Relaxed structures from a DFT study of an adlayer of CH3C on Ru(10-15)

They can include metastable forms and reference structures, such as a clean host or a free molecule. Learned potentials proposed many of the starting structures, and made any amorphous part.

A slab (C24H36Ru80), relaxed in rev-vdW-DF2 with the first 40 atoms held:
140
Lattice="12.5651 0 0 -1.1695 10.7792 0 0 0 25" pbc="T T F"
Ru 6.883 0.747 6
Ru 6.591 3.442 6
Ru 6.299 6.136 6
Ru 6.006 8.831 6
Ru 0.308 0.034 6.134
Ru 0.016 2.728 6.134
Ru -0.276 5.423 6.134
Ru -0.569 8.118 6.134
Ru 4.544 1.856 6.803
Ru 4.252 4.551 6.803
Ru 3.96 7.246 6.803
Ru 3.667 9.941 6.803
Ru 10.535 1.143 6.937
Ru 10.242 3.838 6.937
Ru 9.95 6.533 6.937
Ru 9.657 9.227 6.937
Ru 2.498 0.271 7.607
Ru 2.205 2.966 7.607
Ru 1.913 5.661 7.607
Ru 1.621 8.355 7.607
Ru 8.196 2.252 7.741
Ru 7.903 4.947 7.741
Ru 7.611 7.642 7.741
Ru 7.318 10.337 7.741
Ru 0.159 1.381 8.411
Ru -0.134 4.075 8.411
Ru -0.426 6.77 8.411
Ru -0.718 9.465 8.411
Ru 6.149 0.667 8.544
Ru 5.857 3.362 8.544
Ru 5.564 6.057 8.544
Ru 5.272 8.752 8.544
Ru 10.385 2.49 9.214
Ru 10.092 5.185 9.214
Ru 9.8 7.88 9.214
Ru 9.508 10.574 9.214
Ru 3.81 1.777 9.348
Ru 3.518 4.471 9.348
Ru 3.225 7.166 9.348
Ru 2.933 9.861 9.348
Ru 8.343 0.917 10
Ru 8.043 3.602 9.998
Ru 7.767 6.284 9.991
Ru 7.468 8.994 9.982
Ru 1.758 0.181 10.099
Ru 1.456 2.897 10.127
Ru 1.166 5.553 10.107
Ru 0.862 8.287 10.091
Ru 6.001 2.016 10.796
Ru 5.71 4.721 10.796
Ru 5.406 7.396 10.777
Ru 5.114 10.107 10.777
Ru 11.956 1.276 10.889
Ru 11.697 3.972 10.928
Ru 11.383 6.686 10.915
Ru 11.109 9.404 10.889
Ru 3.893 0.401 11.612
Ru 2.992 8.508 11.564
Ru 3.643 3.106 11.661
Ru 3.351 5.852 11.705
Ru 9.044 7.816 11.725
Ru 9.352 5.13 11.79
Ru 8.762 10.483 11.849
Ru 9.614 2.405 11.893
Ru 1.594 1.533 12.336
Ru 1.044 6.885 12.295
Ru 6.693 8.918 12.433
Ru 0.776 9.616 12.381
Ru 7.515 0.764 12.574
Ru 7.234 3.535 12.633
Ru 1.374 4.24 12.641
Ru 6.977 6.275 12.559
Ru 11.867 2.667 13.151
Ru 10.976 10.647 13.214
C 9.061 3.831 13.326
Ru 5.134 4.744 13.346
Ru 11.621 5.438 13.253
Ru 4.78 7.381 13.333
Ru 11.295 8.002 13.251
Ru 4.384 10.062 13.316
C 10.481 1.153 13.358
Ru 5.392 1.922 13.352
C 2.642 2.815 13.442
C 9.44 9.02 13.369
C 2.276 5.852 13.494
C -0.157 9.523 14.135
C 0.131 4.031 14.294
C 6.601 0.614 14.399
C 6.041 6.267 14.413
C 6.06 3.412 14.496
C 11.358 6.734 14.687
C 4.441 8.721 14.701
C 8.704 8.77 14.674
H 7.658 9.152 14.662
C 9.262 3.989 14.803
H 8.65 7.686 14.836
C 10.47 0.993 14.872
H 3.862 1.748 14.906
C 3.026 2.496 14.855
C 2.401 6.163 14.95
H 10.32 4.069 15.094
H 8.769 4.918 15.127
H 2.673 7.217 15.084
H 9.595 0.44 15.225
H 11.366 0.395 15.218
H 10.533 1.943 15.423
H 2.193 2.002 15.382
H 8.813 3.148 15.355
H 3.339 3.378 15.439
H 1.424 6.012 15.432
H 3.156 5.55 15.482
C 0.422 9.613 15.512
H 9.204 9.216 15.553
H 1.064 10.504 15.608
H 1.041 8.728 15.739
C 7.188 0.578 15.768
C 0.288 3.743 15.765
C 6.527 6.467 15.81
H 6.629 10.45 15.91
H 7.833 1.448 15.966
H 0.299 2.656 15.963
C 6.125 3.436 15.995
H 6.839 7.51 15.964
H 7.383 5.825 16.07
H 1.221 4.148 16.188
C 11.254 6.768 16.166
C 4.275 8.762 16.179
H 12.02 4.168 16.347
H -0.369 9.675 16.283
H 5.74 2.498 16.422
H 7.135 3.593 16.405
H 5.491 4.242 16.393
H 5.731 6.262 16.547
H 10.783 7.696 16.53
H 3.577 9.561 16.483
H 6.411 0.564 16.552
H 10.673 5.912 16.555
H -0.306 6.707 16.622
H 3.914 7.806 16.593
H 5.243 8.969 16.666

A slab (C24H36Ru80), relaxed in rev-vdW-DF2 with the first 40 atoms held:
140
Lattice="12.5651 0 0 -1.1695 10.7792 0 0 0 25" pbc="T T F"
Ru 6.883 0.747 6
Ru 6.591 3.442 6
Ru 6.299 6.136 6
Ru 6.006 8.831 6
Ru 0.308 0.034 6.134
Ru 0.016 2.728 6.134
Ru -0.276 5.423 6.134
Ru -0.569 8.118 6.134
Ru 4.544 1.856 6.803
Ru 4.252 4.551 6.803
Ru 3.96 7.246 6.803
Ru 3.667 9.941 6.803
Ru 10.535 1.143 6.937
Ru 10.242 3.838 6.937
Ru 9.95 6.533 6.937
Ru 9.657 9.227 6.937
Ru 2.498 0.271 7.607
Ru 2.205 2.966 7.607
Ru 1.913 5.661 7.607
Ru 1.621 8.355 7.607
Ru 8.196 2.252 7.741
Ru 7.903 4.947 7.741
Ru 7.611 7.642 7.741
Ru 7.318 10.337 7.741
Ru 0.159 1.381 8.411
Ru -0.134 4.075 8.411
Ru -0.426 6.77 8.411
Ru -0.718 9.465 8.411
Ru 6.149 0.667 8.544
Ru 5.857 3.362 8.544
Ru 5.564 6.057 8.544
Ru 5.272 8.752 8.544
Ru 10.385 2.49 9.214
Ru 10.092 5.185 9.214
Ru 9.8 7.88 9.214
Ru 9.508 10.574 9.214
Ru 3.81 1.777 9.348
Ru 3.518 4.471 9.348
Ru 3.225 7.166 9.348
Ru 2.933 9.861 9.348
Ru 8.348 0.909 10.032
Ru 8.048 3.597 9.984
Ru 7.77 6.273 10.004
Ru 7.465 9.001 10.001
Ru 1.74 0.2 10.12
Ru 1.448 2.875 10.112
Ru 1.153 5.576 10.121
Ru 0.875 8.271 10.092
Ru 6.005 2.024 10.78
Ru 5.704 4.708 10.786
Ru 5.402 7.413 10.781
Ru 5.124 10.084 10.784
Ru 11.982 1.303 10.921
Ru 11.678 4.008 10.914
Ru 11.399 6.669 10.891
Ru 11.091 9.383 10.925
Ru 3.627 3.141 11.599
Ru 3.266 5.822 11.557
Ru 3.034 8.497 11.611
Ru 3.923 0.422 11.666
Ru 9.036 7.779 11.718
Ru 8.774 10.455 11.786
Ru 9.652 2.419 11.932
Ru 9.382 5.135 11.906
Ru 0.734 9.647 12.333
Ru 1.61 1.542 12.406
Ru 1.401 4.217 12.366
Ru 6.974 6.234 12.447
Ru 1.054 7 12.382
Ru 7.518 0.795 12.53
Ru 6.652 8.835 12.598
Ru 7.239 3.553 12.688
Ru 11.992 2.62 13.233
Ru 11.239 8.103 13.243
C 9.351 0.884 13.279
Ru 4.946 4.597 13.312
Ru 11.671 5.458 13.299
Ru 4.663 7.337 13.314
Ru 11.019 10.721 13.346
C 2.813 0.291 13.408
Ru 5.359 1.97 13.359
C 9.133 3.764 13.401
C 9.704 6.626 13.377
Ru 4.511 9.981 13.367
C 0.418 4.151 14.124
C 0.135 7.025 14.164
C 5.688 8.66 14.426
C 6.181 3.502 14.461
H 7.927 6.16 14.602
C 5.855 0.619 14.677
C 12.244 1.396 14.683
C 4.574 5.951 14.661
C 8.881 6.745 14.651
C 10.931 9.302 14.694
C 9.276 0.655 14.764
C 9.568 3.856 14.834
H 8.606 7.795 14.809
C 2.906 0.216 14.905
H 7.998 10.356 14.945
H 10.52 4.431 14.953
H 8.412 1.178 15.205
H 2.436 10.202 15.223
H 10.179 0.982 15.291
H 9.755 2.87 15.273
H 2.027 4.982 15.263
H 0.741 10.748 15.306
H 3.24 1.169 15.355
C 1.264 4.201 15.359
H 1.795 3.247 15.507
H 8.829 4.365 15.46
H 9.42 6.393 15.548
H 1.829 6.911 15.496
C 0.806 7.31 15.472
H 0.884 8.397 15.627
C 6.18 8.571 15.832
C 6.564 3.645 15.894
H 6.783 7.661 15.982
H 6.957 4.656 16.101
C 4.345 5.932 16.129
H 6.802 9.431 16.127
C 5.921 0.597 16.164
C 12.38 1.553 16.158
H 7.335 2.921 16.202
C 10.736 9.129 16.154
H 0.668 4.417 16.266
H 0.247 6.88 16.323
H 10.662 8.068 16.441
H 6.954 0.717 16.538
H 0.862 1.408 16.478
H 12.072 2.556 16.493
H 3.885 4.989 16.467
H 3.712 6.773 16.461
H 5.34 8.523 16.546
H 9.816 9.64 16.493
H 5.32 1.407 16.605
H 5.692 3.503 16.553
H 4.377 10.421 16.563
H 11.781 0.813 16.707
H 5.309 6.03 16.658
H -0.99 9.572 16.719

A slab (C28H42Ru80), relaxed in rev-vdW-DF2 with the first 40 atoms held:
150
Lattice="12.5651 0 0 -1.1695 10.7792 0 0 0 25" pbc="T T F"
Ru 6.883 0.747 6
Ru 6.591 3.442 6
Ru 6.299 6.136 6
Ru 6.006 8.831 6
Ru 0.308 0.034 6.134
Ru 0.016 2.728 6.134
Ru -0.276 5.423 6.134
Ru -0.569 8.118 6.134
Ru 4.544 1.856 6.803
Ru 4.252 4.551 6.803
Ru 3.96 7.246 6.803
Ru 3.667 9.941 6.803
Ru 10.535 1.143 6.937
Ru 10.242 3.838 6.937
Ru 9.95 6.533 6.937
Ru 9.657 9.227 6.937
Ru 2.498 0.271 7.607
Ru 2.205 2.966 7.607
Ru 1.913 5.661 7.607
Ru 1.621 8.355 7.607
Ru 8.196 2.252 7.741
Ru 7.903 4.947 7.741
Ru 7.611 7.642 7.741
Ru 7.318 10.337 7.741
Ru 0.159 1.381 8.411
Ru -0.134 4.075 8.411
Ru -0.426 6.77 8.411
Ru -0.718 9.465 8.411
Ru 6.149 0.667 8.544
Ru 5.857 3.362 8.544
Ru 5.564 6.057 8.544
Ru 5.272 8.752 8.544
Ru 10.385 2.49 9.214
Ru 10.092 5.185 9.214
Ru 9.8 7.88 9.214
Ru 9.508 10.574 9.214
Ru 3.81 1.777 9.348
Ru 3.518 4.471 9.348
Ru 3.225 7.166 9.348
Ru 2.933 9.861 9.348
Ru 8.332 0.904 9.959
Ru 8.056 3.588 9.981
Ru 7.756 6.298 9.969
Ru 7.467 9.004 9.987
Ru 1.755 0.199 10.134
Ru 1.463 2.885 10.135
Ru 1.178 5.572 10.113
Ru 0.879 8.293 10.105
Ru 5.982 2 10.804
Ru 5.691 4.72 10.78
Ru 5.401 7.381 10.787
Ru 5.113 10.107 10.801
Ru 11.971 1.286 10.906
Ru 11.705 3.957 10.904
Ru 11.4 6.676 10.895
Ru 11.078 9.397 10.858
Ru 3.016 8.53 11.647
Ru 3.921 0.393 11.68
Ru 3.611 3.112 11.713
Ru 9.335 5.104 11.698
Ru 3.355 5.829 11.73
Ru 9.027 7.81 11.701
Ru 9.659 2.436 11.826
Ru 8.797 10.484 11.844
Ru 1.032 6.902 12.309
Ru 7.288 3.537 12.428
Ru 6.7 8.881 12.432
Ru 1.569 1.538 12.498
Ru 7.02 6.213 12.526
Ru 0.718 9.538 12.485
Ru 7.595 0.821 12.624
Ru 1.304 4.273 12.675
Ru 11.474 5.372 13.237
Ru 11.2 7.93 13.201
Ru 11.011 10.573 13.227
C 9.479 1.053 13.31
Ru 11.824 2.712 13.289
C 9.916 3.916 13.329
C 2.499 9.949 13.341
Ru 5.469 1.953 13.389
Ru 5.199 4.675 13.376
Ru 4.902 7.305 13.394
C 9.387 9.091 13.35
C 2.625 2.923 13.495
C 2.276 5.894 13.484
Ru 4.567 10.023 13.469
C 0.456 1.329 14.203
C -0.313 9.282 14.255
C 0.121 4.201 14.38
C 6.192 6.119 14.416
C 6.717 0.731 14.455
H 8.251 3.31 14.637
C 9.133 3.985 14.626
C 10.986 6.626 14.628
C 8.63 8.872 14.646
C 9.948 1.194 14.725
C 5.695 3.375 14.701
H 8.767 5.009 14.742
H 8.429 7.8 14.745
H 7.658 9.406 14.676
C 5.027 8.64 14.768
H 10.767 1.955 14.857
C 2.971 2.851 14.94
C 2.524 6.326 14.894
H 3.112 7.263 14.902
C 2.476 10.174 14.852
H 2.848 0.122 15.044
H 10.34 0.264 15.148
H 3.69 2.039 15.151
H 3.421 3.781 15.309
H 3.384 10.623 15.304
H 9.168 1.561 15.394
H 1.572 6.561 15.394
H 2.284 9.232 15.376
H 2.087 2.648 15.539
H 9.74 3.736 15.514
H 3.07 5.594 15.516
H 9.199 9.185 15.543
C 0.465 1.21 15.712
C -0.084 9.055 15.722
C 6.742 6.202 15.801
C 7.138 0.711 15.886
C 0.264 4.389 15.859
H 0.444 8.101 15.88
H 12.319 0.431 16.03
H 7.49 5.424 16
H 7.223 7.17 15.991
H 1.441 0.923 16.13
H 0.337 5.449 16.122
C 10.597 6.579 16.062
H 6.699 10.691 16.086
H 7.584 1.659 16.216
H 0.152 2.128 16.22
C 5.777 3.394 16.189
H 11.507 8.98 16.233
H 1.142 3.907 16.311
H 9.859 7.354 16.319
C 4.995 8.598 16.257
H 0.483 9.826 16.25
H 11.932 4.005 16.377
H 10.189 5.601 16.359
H 6.274 0.536 16.551
H 5.378 2.465 16.625
H 6.81 3.511 16.558
H 5.195 4.23 16.606
H 5.956 6.088 16.564
H 4.622 7.628 16.623
H 11.474 6.763 16.703
H 5.994 8.749 16.701
H 4.343 9.382 16.674

A slab (C28H42Ru80), relaxed in rev-vdW-DF2 with the first 40 atoms held:
150
Lattice="12.5651 0 0 -1.1695 10.7792 0 0 0 25" pbc="T T F"
Ru 6.883 0.747 6
Ru 6.591 3.442 6
Ru 6.299 6.136 6
Ru 6.006 8.831 6
Ru 0.308 0.034 6.134
Ru 0.016 2.728 6.134
Ru -0.276 5.423 6.134
Ru -0.569 8.118 6.134
Ru 4.544 1.856 6.803
Ru 4.252 4.551 6.803
Ru 3.96 7.246 6.803
Ru 3.667 9.941 6.803
Ru 10.535 1.143 6.937
Ru 10.242 3.838 6.937
Ru 9.95 6.533 6.937
Ru 9.657 9.227 6.937
Ru 2.498 0.271 7.607
Ru 2.205 2.966 7.607
Ru 1.913 5.661 7.607
Ru 1.621 8.355 7.607
Ru 8.196 2.252 7.741
Ru 7.903 4.947 7.741
Ru 7.611 7.642 7.741
Ru 7.318 10.337 7.741
Ru 0.159 1.381 8.411
Ru -0.134 4.075 8.411
Ru -0.426 6.77 8.411
Ru -0.718 9.465 8.411
Ru 6.149 0.667 8.544
Ru 5.857 3.362 8.544
Ru 5.564 6.057 8.544
Ru 5.272 8.752 8.544
Ru 10.385 2.49 9.214
Ru 10.092 5.185 9.214
Ru 9.8 7.88 9.214
Ru 9.508 10.574 9.214
Ru 3.81 1.777 9.348
Ru 3.518 4.471 9.348
Ru 3.225 7.166 9.348
Ru 2.933 9.861 9.348
Ru 8.335 0.909 9.963
Ru 8.041 3.583 9.99
Ru 7.757 6.286 9.976
Ru 7.469 8.998 9.977
Ru 1.749 0.203 10.127
Ru 1.464 2.89 10.145
Ru 1.169 5.569 10.114
Ru 0.874 8.307 10.087
Ru 5.997 2.022 10.793
Ru 5.702 4.705 10.795
Ru 5.393 7.379 10.782
Ru 5.117 10.112 10.781
Ru 11.986 1.297 10.934
Ru 11.697 3.966 10.892
Ru 11.384 6.681 10.899
Ru 11.107 9.409 10.89
Ru 3.016 8.514 11.562
Ru 3.913 0.378 11.71
Ru 3.612 3.14 11.693
Ru 9.315 5.087 11.719
Ru 3.322 5.857 11.719
Ru 9.036 7.788 11.687
Ru 8.789 10.456 11.819
Ru 9.664 2.407 11.864
Ru 1.006 6.963 12.289
Ru 6.7 8.875 12.424
Ru 6.984 6.224 12.521
Ru 0.684 9.558 12.525
Ru 7.589 0.813 12.622
Ru 1.634 1.536 12.641
Ru 7.248 3.532 12.575
Ru 1.289 4.323 12.67
Ru 11.444 5.388 13.235
Ru 11.194 7.947 13.22
C 9.477 0.959 13.32
Ru 5.449 1.899 13.327
Ru 11.84 2.741 13.253
Ru 5.154 4.715 13.348
Ru 4.816 7.336 13.349
C 9.357 9.055 13.315
Ru 4.521 10.007 13.331
Ru 10.962 10.628 13.305
C 9.917 3.886 13.37
C 2.943 0.204 13.494
C 2.657 3.068 13.504
C 2.245 5.964 13.474
C 0.421 1.402 14.28
C -0.331 9.297 14.289
C 6.638 0.626 14.426
C 0.091 4.22 14.38
C 6.109 6.221 14.4
C 6.14 3.4 14.456
H 7.504 9.193 14.516
C 10.968 6.649 14.639
C 8.547 8.782 14.567
C 9.976 0.899 14.733
C 9.257 3.889 14.735
H 8.464 7.7 14.691
C 4.634 8.669 14.734
C 3.374 0.124 14.929
H 10.899 0.265 14.863
H 8.572 3.041 14.86
C 3.167 3.266 14.889
H 8.675 4.813 14.852
C 2.348 6.46 14.881
H 2.65 7.516 14.868
H 3.733 4.222 14.981
H 4.318 0.654 15.137
H 10.247 1.878 15.143
H 3.844 2.478 15.239
H 2.376 9.856 15.21
H 1.355 6.425 15.343
H 9.263 0.435 15.419
H 3.048 5.913 15.539
H 8.989 9.204 15.488
H 2.624 0.553 15.603
H 2.357 3.35 15.622
H 9.99 3.852 15.56
C -0.038 9.064 15.741
C 0.443 1.392 15.788
C 6.633 6.4 15.787
C 7.066 0.57 15.852
C 0.161 4.362 15.869
H 6.962 7.435 15.949
H 0.503 8.114 15.866
C 6.221 3.439 15.956
H 7.49 5.748 16.014
C 10.576 6.641 16.072
H 6.478 10.435 16.053
H 0.35 0.381 16.194
H 7.68 1.429 16.157
H 1.35 1.835 16.226
H 12.156 1.958 16.192
H 0.291 5.402 16.188
C 4.518 8.624 16.217
H 0.565 9.83 16.237
H 11.776 4.024 16.318
H 9.923 7.488 16.33
H 11.584 8.985 16.306
H 5.802 2.527 16.4
H 7.241 3.559 16.358
H 0.952 3.791 16.37
H 5.623 4.27 16.352
H 10.067 5.711 16.366
H 6.196 0.536 16.533
H 5.86 6.198 16.549
H 4.116 7.658 16.563
H 3.871 9.425 16.611
H 11.468 6.728 16.714
H 5.501 8.746 16.701

A slab (C28H42Ru80), relaxed in rev-vdW-DF2 with the first 40 atoms held:
150
Lattice="12.5651 0 0 -1.1695 10.7792 0 0 0 25" pbc="T T F"
Ru 6.883 0.747 6
Ru 6.591 3.442 6
Ru 6.299 6.136 6
Ru 6.006 8.831 6
Ru 0.308 0.034 6.134
Ru 0.016 2.728 6.134
Ru -0.276 5.423 6.134
Ru -0.569 8.118 6.134
Ru 4.544 1.856 6.803
Ru 4.252 4.551 6.803
Ru 3.96 7.246 6.803
Ru 3.667 9.941 6.803
Ru 10.535 1.143 6.937
Ru 10.242 3.838 6.937
Ru 9.95 6.533 6.937
Ru 9.657 9.227 6.937
Ru 2.498 0.271 7.607
Ru 2.205 2.966 7.607
Ru 1.913 5.661 7.607
Ru 1.621 8.355 7.607
Ru 8.196 2.252 7.741
Ru 7.903 4.947 7.741
Ru 7.611 7.642 7.741
Ru 7.318 10.337 7.741
Ru 0.159 1.381 8.411
Ru -0.134 4.075 8.411
Ru -0.426 6.77 8.411
Ru -0.718 9.465 8.411
Ru 6.149 0.667 8.544
Ru 5.857 3.362 8.544
Ru 5.564 6.057 8.544
Ru 5.272 8.752 8.544
Ru 10.385 2.49 9.214
Ru 10.092 5.185 9.214
Ru 9.8 7.88 9.214
Ru 9.508 10.574 9.214
Ru 3.81 1.777 9.348
Ru 3.518 4.471 9.348
Ru 3.225 7.166 9.348
Ru 2.933 9.861 9.348
Ru 8.351 0.917 9.977
Ru 8.044 3.599 9.975
Ru 7.766 6.28 9.979
Ru 7.461 8.999 9.971
Ru 1.757 0.195 10.138
Ru 1.46 2.893 10.128
Ru 1.168 5.565 10.104
Ru 0.873 8.294 10.104
Ru 5.991 2.003 10.796
Ru 5.705 4.709 10.786
Ru 5.4 7.396 10.779
Ru 5.115 10.097 10.786
Ru 11.972 1.291 10.904
Ru 11.698 3.977 10.917
Ru 11.379 6.681 10.885
Ru 11.078 9.401 10.861
Ru 3.005 8.519 11.634
Ru 3.907 0.386 11.662
Ru 3.627 3.103 11.666
Ru 3.346 5.847 11.705
Ru 9.021 7.811 11.699
Ru 9.351 5.12 11.755
Ru 9.668 2.412 11.876
Ru 8.804 10.487 11.882
Ru 1.017 6.879 12.292
Ru 6.701 8.903 12.424
Ru 7.549 0.772 12.536
Ru 1.599 1.533 12.521
Ru 6.999 6.237 12.521
Ru 0.734 9.552 12.468
Ru 7.266 3.514 12.619
Ru 1.346 4.269 12.639
Ru 11.55 5.428 13.216
Ru 11.2 7.953 13.193
C 10.328 1.13 13.343
Ru 5.449 1.911 13.339
Ru 11.897 2.619 13.29
C 9.097 3.81 13.297
Ru 5.157 4.701 13.326
C 2.492 9.98 13.346
Ru 10.999 10.628 13.263
Ru 4.879 7.321 13.372
C 9.378 9.049 13.358
C 2.683 2.936 13.466
C 2.281 5.888 13.474
Ru 4.555 10.005 13.454
C -0.302 9.307 14.228
C 0.557 1.319 14.275
C 0.13 4.17 14.316
C 6.742 0.695 14.404
C 6.152 6.14 14.397
C 6.148 3.399 14.471
C 11.04 6.647 14.631
C 8.657 8.845 14.672
H 7.68 9.364 14.716
C 10.053 1.201 14.823
C 9.269 4.051 14.764
H 8.475 7.772 14.786
C 4.969 8.635 14.773
C 3.188 2.909 14.865
C 2.505 6.337 14.883
H 3.083 7.279 14.889
C 2.478 10.231 14.851
H 2.855 0.188 15.029
H 9.017 1.482 14.986
H 3.942 2.104 15.022
H 8.911 5.067 14.96
H 10.31 4 15.106
H 3.678 3.855 15.156
H 10.68 1.969 15.319
H 3.39 10.679 15.292
H 10.258 0.263 15.352
H 8.678 3.352 15.369
H 1.542 6.571 15.36
H 2.282 9.3 15.391
H 3.042 5.619 15.53
H 9.248 9.177 15.547
H 2.399 2.712 15.598
C -0.069 9.088 15.694
C 7.172 0.634 15.835
C 0.632 1.248 15.779
C 0.321 4.357 15.793
C 6.708 6.262 15.775
H 7.122 7.262 15.945
H 0.462 8.136 15.851
C 6.132 3.405 15.977
H 7.509 5.54 15.972
H 6.691 10.572 16.006
H 0.331 5.417 16.06
C 10.696 6.6 16.079
H 12.499 0.482 16.15
H 1.625 0.99 16.179
H 7.679 1.539 16.192
H 1.252 3.933 16.195
H 11.525 9.014 16.209
H 0.499 9.86 16.218
H 0.333 2.181 16.262
H 9.915 7.33 16.343
C 4.904 8.587 16.262
H 5.696 2.475 16.368
H 12.045 3.914 16.359
H 5.495 4.217 16.351
H 10.364 5.606 16.412
H 6.306 0.487 16.507
H 7.114 3.53 16.46
H 5.941 6.104 16.552
H 4.522 7.617 16.616
H 11.575 6.855 16.693
H 5.892 8.734 16.729
H 4.249 9.373 16.668

A slab (C28H42Ru80), relaxed in rev-vdW-DF2 with the first 40 atoms held:
150
Lattice="12.5651 0 0 -1.1695 10.7792 0 0 0 25" pbc="T T F"
Ru 6.883 0.747 6
Ru 6.591 3.442 6
Ru 6.299 6.136 6
Ru 6.006 8.831 6
Ru 0.308 0.034 6.134
Ru 0.016 2.728 6.134
Ru -0.276 5.423 6.134
Ru -0.569 8.118 6.134
Ru 4.544 1.856 6.803
Ru 4.252 4.551 6.803
Ru 3.96 7.246 6.803
Ru 3.667 9.941 6.803
Ru 10.535 1.143 6.937
Ru 10.242 3.838 6.937
Ru 9.95 6.533 6.937
Ru 9.657 9.227 6.937
Ru 2.498 0.271 7.607
Ru 2.205 2.966 7.607
Ru 1.913 5.661 7.607
Ru 1.621 8.355 7.607
Ru 8.196 2.252 7.741
Ru 7.903 4.947 7.741
Ru 7.611 7.642 7.741
Ru 7.318 10.337 7.741
Ru 0.159 1.381 8.411
Ru -0.134 4.075 8.411
Ru -0.426 6.77 8.411
Ru -0.718 9.465 8.411
Ru 6.149 0.667 8.544
Ru 5.857 3.362 8.544
Ru 5.564 6.057 8.544
Ru 5.272 8.752 8.544
Ru 10.385 2.49 9.214
Ru 10.092 5.185 9.214
Ru 9.8 7.88 9.214
Ru 9.508 10.574 9.214
Ru 3.81 1.777 9.348
Ru 3.518 4.471 9.348
Ru 3.225 7.166 9.348
Ru 2.933 9.861 9.348
Ru 8.351 0.917 9.977
Ru 8.044 3.599 9.975
Ru 7.766 6.28 9.979
Ru 7.461 8.999 9.972
Ru 1.757 0.195 10.138
Ru 1.46 2.893 10.128
Ru 1.168 5.565 10.104
Ru 0.873 8.293 10.104
Ru 5.991 2.003 10.796
Ru 5.705 4.709 10.785
Ru 5.4 7.396 10.779
Ru 5.115 10.097 10.786
Ru 11.972 1.291 10.903
Ru 11.699 3.977 10.917
Ru 11.379 6.681 10.885
Ru 11.078 9.401 10.861
Ru 3.006 8.519 11.636
Ru 3.907 0.386 11.663
Ru 3.627 3.103 11.666
Ru 3.346 5.846 11.704
Ru 9.022 7.811 11.699
Ru 9.351 5.12 11.755
Ru 9.668 2.413 11.875
Ru 8.804 10.486 11.882
Ru 1.018 6.878 12.293
Ru 6.701 8.903 12.424
Ru 7.549 0.772 12.536
Ru 1.599 1.532 12.521
Ru 7 6.237 12.52
Ru 0.733 9.551 12.467
Ru 7.267 3.514 12.62
Ru 1.347 4.268 12.64
Ru 11.552 5.427 13.216
Ru 11.2 7.953 13.193
C 10.327 1.13 13.342
Ru 5.448 1.912 13.339
Ru 11.897 2.618 13.29
C 9.097 3.811 13.298
Ru 5.157 4.701 13.325
C 2.494 9.973 13.344
Ru 10.999 10.627 13.262
Ru 4.881 7.321 13.373
C 9.379 9.048 13.358
C 2.684 2.934 13.466
C 2.283 5.887 13.474
Ru 4.557 10.006 13.454
C -0.301 9.307 14.228
C 0.556 1.317 14.274
C 0.132 4.168 14.317
C 6.743 0.698 14.404
C 6.153 6.138 14.396
C 6.146 3.399 14.471
C 11.047 6.647 14.632
C 8.66 8.844 14.674
H 7.681 9.359 14.718
C 10.051 1.205 14.822
C 9.271 4.055 14.765
H 8.483 7.77 14.791
C 4.979 8.636 14.772
C 2.482 10.222 14.848
C 3.188 2.901 14.865
C 2.512 6.334 14.883
H 3.094 7.274 14.889
H 2.863 0.181 15.029
H 9.018 1.499 14.981
H 3.947 2.098 15.018
H 8.921 5.074 14.957
H 10.311 3.997 15.108
H 3.673 3.847 15.163
H 10.684 1.965 15.319
H 3.398 10.668 15.288
H 10.242 0.265 15.352
H 8.673 3.363 15.371
H 1.55 6.574 15.362
H 2.287 9.29 15.389
H 3.045 5.613 15.529
H 9.251 9.18 15.548
H 2.4 2.694 15.596
C -0.065 9.088 15.693
C 7.175 0.638 15.834
C 0.627 1.244 15.779
C 0.327 4.353 15.793
C 6.712 6.258 15.773
H 0.466 8.136 15.848
H 7.128 7.257 15.944
C 6.128 3.405 15.977
H 7.512 5.535 15.967
H 6.696 10.578 16.003
H 12.495 0.477 16.147
H 0.345 5.413 16.06
C 10.708 6.599 16.081
H 1.619 0.987 16.181
H 7.681 1.544 16.19
H 1.256 3.923 16.192
H 11.53 9.013 16.21
H 0.504 9.859 16.216
H 0.326 2.176 16.262
H 9.931 7.333 16.35
C 4.918 8.588 16.26
H 5.693 2.475 16.367
H 12.05 3.916 16.361
H 5.49 4.217 16.351
H 10.372 5.607 16.415
H 6.311 0.49 16.508
H 7.109 3.531 16.463
H 5.946 6.1 16.551
H 4.538 7.618 16.616
H 11.591 6.849 16.692
H 5.906 8.738 16.725
H 4.261 9.374 16.667
